Relaxed surfaces of LaY2O4 (Cmcm)

Miller indices refer to the conventional cell with roughly a = 3.4 Å, b = 11.1 Å, c = 11.0 Å. A slab's termination, or an adsorbate's site, needn't be the most stable one. Unless it was free, the lattice is the bulk crystal's, which may come from another functional.

A (130) slab (10 La, 40 O and 20 Y atoms), relaxed in r2SCAN:
70
Lattice="7.5324 0 0 0 11.0275 0 0 0 27.5508" pbc="T T F"
O 4.392 8.271 7.806
La 2.087 8.271 8.052
Y 5.277 6.386 8.493
O 0.021 6.744 8.514
O 0.021 9.798 8.514
Y 5.277 10.156 8.493
O 2.952 5.783 8.84
O 2.952 10.759 8.84
La 4.422 2.757 8.898
Y 0.894 0.753 8.967
Y 0.894 4.761 8.967
O 6.055 1.183 9.283
O 6.055 4.33 9.283
O 1.893 2.757 9.576
O 2.215 8.271 10.363
La 7.294 8.271 10.439
O 5.275 6.735 10.791
O 5.275 9.806 10.791
Y 3.024 6.272 11.026
Y 3.024 10.269 11.026
O 0.84 0.148 11.221
O 0.84 5.366 11.221
Y 6.081 0.838 11.519
Y 6.081 4.676 11.519
O 3.841 1.187 11.846
O 3.841 4.327 11.846
La 1.933 2.757 11.989
O 6.976 2.757 12.221
La 5.069 8.271 12.934
O 7.519 8.271 12.878
O 3.043 6.778 13.352
O 3.043 9.763 13.352
Y 0.78 6.253 13.469
Y 0.78 10.288 13.469
O 6.104 0 13.775
O 6.104 5.514 13.775
Y 3.895 0.739 14.082
Y 3.895 4.774 14.082
O 1.633 1.265 14.199
O 1.633 4.249 14.199
La 7.139 2.757 14.617
O 4.689 2.757 14.673
O 5.232 8.271 15.33
La 2.742 8.271 15.562
O 0.835 6.7 15.705
O 0.835 9.841 15.705
Y 6.127 6.352 16.032
Y 6.127 10.189 16.032
O 3.835 5.662 16.33
O 3.835 10.879 16.33
Y 1.651 0.758 16.525
Y 1.651 4.756 16.525
O 6.933 1.222 16.76
O 6.933 4.292 16.76
La 4.914 2.757 17.112
O 2.461 2.757 17.188
O 2.782 8.271 17.975
O 6.153 6.697 18.268
O 6.153 9.844 18.268
Y 3.782 6.266 18.584
Y 3.782 10.275 18.584
O 1.724 0.269 18.711
O 1.724 5.245 18.711
La 0.254 8.271 18.652
O 4.655 1.23 19.037
O 4.655 4.284 19.037
Y 6.931 0.872 19.058
Y 6.931 4.642 19.058
La 2.589 2.757 19.499
O 0.284 2.757 19.745

A (001) slab (4 La, 16 O and 8 Y atoms), relaxed in r2SCAN:
28
Lattice="3.354 0 0 0 11.2117 0 0 0 26.6675" pbc="T T F"
La 0 9.877 7.923
O 1.677 0.149 8.017
O 1.677 8.636 9.354
O 0 2.912 9.519
Y 1.677 1.598 9.701
Y 0 7.072 9.885
O 0 0.023 10.673
O 1.677 5.742 10.769
Y 0 4.137 11.323
Y 1.677 9.801 11.361
O 0 8.225 11.77
O 1.677 2.6 11.883
La 0 1.315 13.33
O 0 5.179 13.346
La 1.677 6.921 13.337
O 1.677 10.785 13.321
O 0 8.206 14.784
O 1.677 2.619 14.898
Y 0 4.195 15.307
Y 1.677 9.743 15.345
O 0 0.136 15.899
O 1.677 5.629 15.994
Y 1.677 1.466 16.782
Y 0 7.203 16.967
O 1.677 8.517 17.149
O 0 3.03 17.313
La 1.677 4.271 18.745
O 0 5.755 18.651

A (023) slab (16 La, 64 O and 32 Y atoms), relaxed in r2SCAN:
112
Lattice="3.354 0 0 0 40.2213 0 0 0 27.9357" pbc="T T F"
O 0 36.712 8.284
O 1.677 39.983 8.334
O 0 19.925 8.399
O 0 2.897 8.632
O 1.677 23.054 8.691
O 0 6.298 8.854
O 1.677 26.446 8.894
Y 1.677 37.888 9.009
Y 0 17.89 9.113
Y 0 0.762 9.204
La 1.677 4.288 9.261
Y 1.677 7.71 9.264
Y 1.677 20.938 9.268
La 0 24.465 9.307
Y 0 27.868 9.313
La 1.677 14.489 9.447
La 0 34.723 9.4
Y 1.677 11.018 9.566
Y 0 31.183 9.61
O 0 9.366 9.728
O 1.677 29.524 9.739
O 0 12.604 9.954
O 1.677 32.748 10.009
O 0 15.929 10.39
O 1.677 18.873 10.524
O 1.677 35.999 10.464
O 0 38.968 10.484
O 1.677 1.505 10.967
O 0 21.631 11.025
O 0 4.472 11.289
O 1.677 24.62 11.342
O 1.677 7.458 11.434
O 0 27.605 11.474
O 1.677 10.928 11.8
O 0 31.053 11.843
Y 0 2.389 12.277
La 0 9 12.32
Y 0 12.454 12.295
La 0 19.183 12.337
Y 1.677 22.54 12.339
Y 1.677 32.58 12.344
La 1.677 39.244 12.291
O 1.677 14.1 12.358
La 1.677 29.139 12.376
Y 1.677 5.501 12.514
O 0 34.191 12.48
Y 0 15.737 12.589
Y 0 25.652 12.566
Y 1.677 35.811 12.628
O 0 37.389 13.026
O 1.677 17.289 13.058
O 0 0.436 13.372
O 1.677 20.594 13.447
O 1.677 3.446 13.555
O 0 23.596 13.606
O 0 6.325 13.949
O 1.677 26.49 13.987
O 1.677 9.22 14.33
O 0 29.369 14.381
O 0 12.222 14.489
O 1.677 32.38 14.564
O 0 15.526 14.878
O 1.677 35.648 14.91
Y 1.677 17.079 15.347
Y 0 37.226 15.307
Y 1.677 7.163 15.37
Y 0 27.315 15.422
O 1.677 38.846 15.456
Y 0 0.236 15.591
La 0 3.677 15.56
Y 0 10.276 15.597
La 1.677 13.632 15.599
O 0 18.715 15.578
Y 1.677 20.361 15.641
La 1.677 23.816 15.616
La 0 33.793 15.645
Y 1.677 30.427 15.658
O 1.677 1.763 16.093
O 0 21.887 16.136
O 1.677 5.21 16.462
O 0 25.358 16.502
O 0 8.195 16.594
O 1.677 28.344 16.646
O 1.677 11.184 16.911
O 0 31.311 16.969
O 0 13.943 17.412
O 1.677 16.887 17.546
O 1.677 34.069 17.452
O 0 37.038 17.472
O 0 0.067 17.927
O 1.677 20.212 17.982
O 0 3.291 18.197
O 1.677 23.449 18.207
Y 1.677 1.633 18.326
Y 0 21.797 18.37
La 0 18.327 18.489
La 1.677 38.313 18.536
Y 1.677 4.948 18.623
La 1.677 8.351 18.628
Y 0 11.878 18.667
Y 0 25.106 18.672
La 0 28.527 18.675
Y 1.677 32.054 18.732
Y 1.677 14.925 18.823
Y 0 35.149 18.927
O 0 6.369 19.042
O 1.677 26.517 19.081
O 0 9.762 19.244
O 1.677 29.918 19.304
O 1.677 12.891 19.536
O 0 33.054 19.602
O 1.677 36.325 19.652

A (131) slab (10 La, 40 O and 20 Y atoms), relaxed in r2SCAN with the first 27 atoms held:
70
Lattice="7.5324 0 0 2.2402 11.3065 0 0 0 27.6564" pbc="T T F"
O 8.344 9.102 11.803
Y 6.136 9.802 12.239
O 3.845 10.202 12.533
O 7.542 6.075 12.689
O 3.07 4.481 12.835
La 5.102 6.061 12.752
Y 8.313 3.993 12.927
O 6.104 3.173 13.02
Y 3.895 2.353 13.112
O 1.605 1.866 13.205
La 7.106 0.286 13.288
O 4.666 0.272 13.35
O 3.07 7.451 13.507
Y 8.313 7.851 13.801
O 6.104 8.551 14.237
Y 3.895 9.251 14.674
O 9.138 9.651 14.967
O 5.301 5.524 15.124
La 2.862 5.51 15.186
O 0.83 3.93 15.269
Y 6.072 3.442 15.362
Y 1.655 1.802 15.547
O 3.864 2.622 15.454
O 6.897 1.315 15.64
La 7.106 11.041 15.723
O 4.666 11.027 15.785
O 8.363 6.9 15.942
La 4.239 1.847 7.593
La 2.078 7.014 7.942
O 4.397 7.276 7.901
Y 5.252 5.276 8.029
O 7.498 5.597 8.116
Y 0.823 3.569 8.196
O 2.87 4.745 8.258
O 2.151 1.803 8.411
O 6.035 3.041 8.364
O 7.577 8.474 8.896
Y 5.315 9.033 8.865
O 3.126 9.756 9.531
Y 8.382 10.375 9.66
O 6.099 10.688 10.215
O 2.216 6.666 10.26
O 5.263 5.041 10.367
La 7.318 6.627 10.362
La 1.892 0.809 10.521
O 0.78 3.702 10.5
Y 3.006 4.533 10.492
Y 6.085 2.856 10.632
O 6.961 0.815 10.888
O 3.849 2.449 10.855
O 5.281 8.014 11.042
Y 3.026 8.449 11.356
Y 6.074 7.299 16.203
O 3.821 7.859 16.64
Y 9.23 8.711 17.1
O 3.042 4.96 17.546
O 6.954 9.095 17.452
O 6.144 3.362 17.589
O 4.676 0.836 17.84
O 1.636 2.083 17.768
La 8.111 4.934 17.793
Y 3.847 2.898 17.876
Y 6.933 1.302 17.989
O 2.484 10.575 18.035
O 6.157 6.37 18.259
La 4.764 10.598 18.272
Y 3.78 6.774 18.704
O 1.52 7.225 18.811
Y 6.955 7.965 19.391
O 4.865 8.596 19.437
